Relaxed point defects in Al2BiP (I-42d)

Each is one defect in a periodic cell, named by the atoms that it adds and removes. Nearby atoms may have rearranged, and its site needn't be the most stable one. Unless it was free, the lattice is the bulk crystal's, which may come from another functional.

Au in place of one Al atom (Al23AuBi12P12, atomic moments summing to 1.3 μB), relaxed in r2SCAN+rVV10:
48
Lattice="2.9507 -8.8521 -5.8252 2.9507 8.8521 -5.8252 8.8521 -2.9507 5.8252" pbc="T T T"
Bi 5.891 -2.913 -8.79
Bi 5.902 2.879 -8.739
P 8.84 -0.133 -8.583
Al 4.38 -4.641 -7.371
Al 4.429 1.105 -7.283
Al 7.352 -1.29 -7.188
P 5.862 -5.791 -5.959
Bi 2.991 2.953 -5.868
Bi 2.952 -8.735 -5.797
Bi 8.869 -3.022 -5.766
P 5.884 -0.038 -5.788
P 11.802 0.007 -5.781
Bi 8.861 2.955 -5.81
Au 5.163 -7.388 -4.353
Al 7.03 -4.482 -4.37
Al 12.977 -4.394 -4.416
Al 10.615 -1.489 -4.354
Al 7.09 1.472 -4.374
Al 4.714 4.443 -4.376
Al 4.665 -1.492 -4.349
Bi 8.803 -5.948 -2.915
P 5.876 -2.968 -2.926
P 11.773 -2.983 -2.909
Bi 2.924 0.029 -2.917
Bi 8.84 -0.011 -2.914
P 5.908 2.964 -2.943
Al 10.332 -9.943 -1.466
Al 4.426 -4.155 -1.453
Al 10.276 -4.163 -1.476
Al 7.33 -1.756 -1.461
Al 4.397 1.822 -1.492
Al 10.333 1.754 -1.478
Al 7.38 4.145 -1.477
Al 7.359 -7.709 -1.416
Al 1.481 -1.714 -1.41
Bi 11.771 -5.895 -0.015
P 2.958 -2.934 0.012
P 8.828 -2.944 -0.03
Bi 5.848 0.026 -0.028
P 8.858 2.946 -0.037
Al 10.035 -1.47 1.413
Al 7.63 1.5 1.406
Al 10.057 -7.375 1.488
Al 7.692 -4.42 1.457
Al 4.125 -1.445 1.495
P 8.834 0.031 2.839
P 8.873 -5.871 2.941
Bi 5.951 -2.939 2.936

Au in place of one Al atom (Al23AuBi12P12, charge +2), relaxed in r2SCAN+rVV10:
48
Lattice="2.9507 -8.8521 -5.8252 2.9507 8.8521 -5.8252 8.8521 -2.9507 5.8252" pbc="T T T"
Bi 5.891 -2.913 -8.801
P 8.76 -0.118 -8.557
Bi 5.766 2.886 -8.633
Al 4.354 -4.619 -7.404
Al 4.415 0.959 -7.264
Al 7.329 -1.331 -7.15
P 5.768 -5.798 -5.94
Bi 3.089 2.996 -5.938
Bi 8.87 -3.07 -5.765
P 11.754 0.021 -5.797
Bi 8.848 2.984 -5.76
P 5.881 -0.069 -5.744
Al 6.987 -4.504 -4.363
Al 12.971 -4.401 -4.421
Al 10.596 -1.499 -4.356
Al 7.072 1.475 -4.35
Al 4.747 4.458 -4.359
Au 5.048 -7.381 -4.328
Al 4.648 -1.521 -4.327
Bi 8.782 -5.972 -2.934
P 5.863 -2.984 -2.921
P 11.75 -3.01 -2.927
Bi 8.837 -0.012 -2.922
Bi 2.928 0.06 -2.939
P 5.89 2.964 -2.914
Al 10.326 -9.802 -1.515
Al 10.245 -4.189 -1.498
Al 7.32 -1.756 -1.479
Al 4.356 1.835 -1.471
Al 10.348 1.752 -1.521
Al 7.39 4.141 -1.491
Al 7.307 -7.676 -1.412
Al 4.443 -4.14 -1.416
Al 1.518 -1.696 -1.424
P 8.831 -2.929 -0.065
P 8.889 2.946 -0.071
Bi 11.734 -11.643 -0.046
Bi 11.759 -5.895 -0.025
P 2.968 -2.895 0.04
Bi 5.847 0.034 -0.044
Al 10.021 -7.361 1.449
Al 7.73 -4.389 1.447
Al 10.062 -1.474 1.35
Al 7.633 1.53 1.364
Al 4.106 -1.371 1.508
P 8.863 0.058 2.764
P 8.895 -5.84 2.935
Bi 6.005 -2.911 2.971

Au in place of one Al atom (Al23AuBi12P12, charge +4), relaxed in r2SCAN+rVV10:
48
Lattice="2.9507 -8.8521 -5.8252 2.9507 8.8521 -5.8252 8.8521 -2.9507 5.8252" pbc="T T T"
Bi 5.917 -2.954 -8.776
P 8.789 -0.142 -8.564
Bi 5.793 2.919 -8.65
Al 4.34 -4.657 -7.393
Al 4.406 0.984 -7.289
Al 7.31 -1.313 -7.168
P 5.749 -5.844 -5.878
Bi 3.093 2.98 -5.929
Bi 8.879 -3.119 -5.768
P 5.896 -0.052 -5.767
Bi 8.845 2.969 -5.762
Al 6.926 -4.456 -4.36
Al 12.963 -4.432 -4.388
Al 10.592 -1.462 -4.405
Al 4.76 4.428 -4.363
Au 4.941 -7.402 -4.276
Al 4.648 -1.488 -4.339
Al 7.055 1.468 -4.346
Bi 8.851 -5.889 -2.964
P 5.853 -2.966 -2.893
P 11.757 -3.005 -2.945
Bi 8.869 0.005 -2.93
Bi 2.931 0.066 -2.935
P 5.88 2.932 -2.902
Al 10.325 -9.837 -1.524
Al 7.299 -7.626 -1.468
Al 10.255 -4.125 -1.485
Al 7.33 -1.724 -1.484
Al 4.349 1.818 -1.45
Al 10.364 1.754 -1.504
Al 7.396 4.089 -1.498
Al 4.421 -4.102 -1.396
Al 1.538 -1.701 -1.433
P 8.833 -2.911 -0.058
P 8.907 2.939 -0.059
Bi 11.728 -11.68 -0.039
P 8.827 -8.796 -0.015
Bi 11.774 -5.91 -0.026
Bi 5.852 0.031 -0.03
P 2.954 -2.896 0.054
Al 9.989 -7.316 1.426
Al 7.733 -4.388 1.438
Al 10.064 -1.476 1.355
Al 7.649 1.51 1.36
Al 4.119 -1.389 1.493
P 8.863 0.028 2.775
P 8.895 -5.838 2.948
Bi 5.983 -2.944 2.97

Au in place of one Al atom (Al23AuBi12P12, charge -2), loosely relaxed in r2SCAN+rVV10:
48
Lattice="2.9507 -8.8521 -5.8252 2.9507 8.8521 -5.8252 8.8521 -2.9507 5.8252" pbc="T T T"
Bi 5.863 -2.886 -8.795
P 8.921 -0.11 -8.595
Al 4.389 -4.653 -7.362
Al 4.459 1.242 -7.336
Al 7.368 -1.226 -7.237
P 5.965 -5.76 -6.028
Bi 8.854 -2.971 -5.769
P 5.874 0.002 -5.828
Bi 3.034 -8.706 -5.683
Al 12.974 -4.35 -4.474
Au 5.37 -7.347 -4.39
Al 7.043 -4.487 -4.373
Al 4.68 -1.467 -4.372
Al 10.641 -1.47 -4.373
Al 7.118 1.491 -4.426
Al 4.684 4.457 -4.388
Bi 3.062 -5.984 -3.026
P 5.931 2.973 -2.989
Bi 8.835 -5.923 -2.905
P 5.867 -2.967 -2.93
P 11.796 -2.951 -2.907
Bi 2.914 0.001 -2.898
Bi 8.841 -0.002 -2.931
P 11.774 2.972 -2.905
Al 4.321 -4.146 -1.498
Al 10.322 -4.143 -1.466
Al 7.341 -1.763 -1.473
Al 4.441 1.812 -1.535
Al 10.298 1.777 -1.464
Al 7.364 4.173 -1.487
Al 10.358 -10.06 -1.421
Al 7.412 -7.718 -1.411
Al 1.364 -1.695 -1.38
Bi 5.908 -5.878 -0.067
P 8.901 -8.84 0.049
Bi 11.769 -5.91 0.014
P 8.833 -2.95 -0.024
P 2.914 -2.917 -0.005
Bi 5.848 0.002 -0.035
Bi 11.788 0.003 -0.026
P 8.808 2.953 -0.026
Al 7.648 -4.433 1.442
Al 10.025 -1.469 1.442
Al 7.621 1.473 1.418
Al 4.112 -1.469 1.485
Al 10.07 -7.402 1.572
Bi 5.926 -2.932 2.898
P 8.813 0.012 2.871

Au in place of one Al atom (Al23AuBi12P12, charge -1, atomic moments summing to 0.6 μB), loosely relaxed in r2SCAN+rVV10:
48
Lattice="2.9507 -8.8521 -5.8252 2.9507 8.8521 -5.8252 8.8521 -2.9507 5.8252" pbc="T T T"
Bi 5.873 -2.909 -8.802
Bi 5.955 2.899 -8.729
P 8.878 -0.095 -8.545
Al 4.386 -4.658 -7.373
Al 4.446 1.124 -7.31
Al 7.36 -1.279 -7.205
P 5.906 -5.764 -5.97
Bi 2.984 2.952 -5.883
Bi 8.868 -3.008 -5.759
P 5.883 -0.035 -5.799
P 11.861 -0.018 -5.781
Bi 3.038 -8.713 -5.682
Al 12.987 -4.383 -4.482
Al 7.043 -4.487 -4.358
Al 10.642 -1.489 -4.369
Al 7.099 1.475 -4.392
Al 4.705 4.445 -4.383
Au 5.271 -7.307 -4.292
Al 4.665 -1.48 -4.345
P 5.909 2.96 -2.961
Bi 8.823 -5.942 -2.901
P 5.881 -2.963 -2.921
P 11.793 -2.99 -2.924
Bi 2.909 0.009 -2.893
Bi 8.843 -0.02 -2.931
Al 10.302 -4.155 -1.472
Al 7.337 -1.755 -1.456
Al 4.405 1.818 -1.502
Al 10.314 1.756 -1.488
Al 7.371 4.153 -1.486
Al 10.383 -10.058 -1.435
Al 7.413 -7.718 -1.38
Al 4.413 -4.13 -1.44
Al 1.38 -1.705 -1.386
Bi 5.919 -5.896 -0.004
Bi 11.786 -5.901 -0.011
P 2.924 -2.927 -0.003
P 8.835 -2.947 -0.026
Bi 5.838 0.02 -0.024
P 8.828 2.93 -0.041
Al 10.048 -1.472 1.421
Al 7.628 1.479 1.419
Al 10.078 -7.389 1.5
Al 7.666 -4.413 1.46
Al 4.086 -1.439 1.492
P 8.852 -5.893 2.912
Bi 5.92 -2.919 2.915
P 8.828 0.008 2.85

Au in place of one Al atom (Al23AuBi12P12, charge +1, atomic moments summing to 0.6 μB), relaxed in r2SCAN+rVV10:
48
Lattice="2.9507 -8.8521 -5.8252 2.9507 8.8521 -5.8252 8.8521 -2.9507 5.8252" pbc="T T T"
Bi 5.881 -2.916 -8.803
Bi 5.842 2.895 -8.655
P 8.782 -0.098 -8.532
Al 4.361 -4.635 -7.396
Al 4.421 1.009 -7.284
Al 7.328 -1.322 -7.162
P 5.797 -5.78 -5.93
Bi 3.047 2.984 -5.924
Bi 2.957 -8.704 -5.815
Bi 8.865 -3.046 -5.76
P 5.87 -0.059 -5.76
P 11.802 0 -5.795
Bi 8.85 2.969 -5.772
Al 12.985 -4.401 -4.451
Al 7.005 -4.481 -4.363
Al 10.611 -1.492 -4.367
Al 7.068 1.474 -4.36
Al 4.729 4.45 -4.37
Au 5.108 -7.344 -4.288
Al 4.64 -1.506 -4.33
Bi 8.781 -5.962 -2.925
P 5.863 -2.969 -2.918
P 11.766 -3.004 -2.939
Bi 2.905 0.048 -2.927
Bi 8.833 -0.015 -2.93
P 5.883 2.963 -2.926
Al 10.343 -9.912 -1.501
Al 10.256 -4.172 -1.501
Al 7.314 -1.744 -1.468
Al 4.355 1.832 -1.478
Al 10.331 1.754 -1.52
Al 7.375 4.149 -1.492
Al 7.346 -7.691 -1.391
Al 4.444 -4.136 -1.417
Al 1.472 -1.712 -1.428
P 8.825 -2.931 -0.06
P 8.864 2.943 -0.069
Bi 11.764 -5.888 -0.034
P 2.942 -2.913 0.017
Bi 5.83 0.048 -0.037
Al 7.694 -4.383 1.447
Al 10.05 -1.468 1.365
Al 7.624 1.519 1.383
Al 10.048 -7.37 1.45
Al 4.077 -1.382 1.494
P 8.844 0.045 2.789
P 8.875 -5.857 2.912
Bi 5.935 -2.904 2.931

Au in place of one Al atom (Al23AuBi12P12, charge +3, atomic moments summing to 0.7 μB), relaxed in r2SCAN+rVV10:
48
Lattice="2.9507 -8.8521 -5.8252 2.9507 8.8521 -5.8252 8.8521 -2.9507 5.8252" pbc="T T T"
Bi 5.905 -2.932 -8.788
P 8.773 -0.131 -8.561
Bi 5.784 2.898 -8.639
Al 4.347 -4.64 -7.398
Al 4.406 0.972 -7.274
Al 7.315 -1.32 -7.156
P 5.766 -5.821 -5.911
Bi 3.089 2.988 -5.933
Bi 8.879 -3.091 -5.768
P 5.884 -0.06 -5.753
P 11.768 0.04 -5.817
Bi 8.848 2.974 -5.76
Al 6.959 -4.477 -4.362
Al 12.967 -4.415 -4.405
Al 10.593 -1.476 -4.377
Al 4.753 4.444 -4.363
Au 4.991 -7.39 -4.303
Al 4.645 -1.505 -4.331
Al 7.063 1.47 -4.348
Bi 8.816 -5.933 -2.949
P 5.858 -2.974 -2.908
P 11.751 -3.008 -2.937
Bi 8.849 -0.003 -2.923
Bi 2.926 0.064 -2.938
P 5.887 2.951 -2.91
Al 10.326 -9.821 -1.518
Al 10.249 -4.158 -1.491
Al 7.323 -1.743 -1.479
Al 4.355 1.827 -1.466
Al 10.356 1.752 -1.511
Al 7.396 4.118 -1.498
Al 7.302 -7.654 -1.438
Al 4.436 -4.126 -1.406
Al 1.529 -1.701 -1.431
P 8.831 -2.921 -0.062
P 8.898 2.945 -0.064
Bi 11.737 -11.664 -0.042
Bi 11.766 -5.905 -0.025
P 2.961 -2.897 0.043
Bi 5.849 0.035 -0.039
Al 10.007 -7.34 1.442
Al 7.73 -4.388 1.442
Al 10.063 -1.475 1.352
Al 7.641 1.519 1.361
Al 4.11 -1.378 1.494
P 8.864 0.042 2.771
P 8.893 -5.838 2.941
Bi 5.994 -2.921 2.967
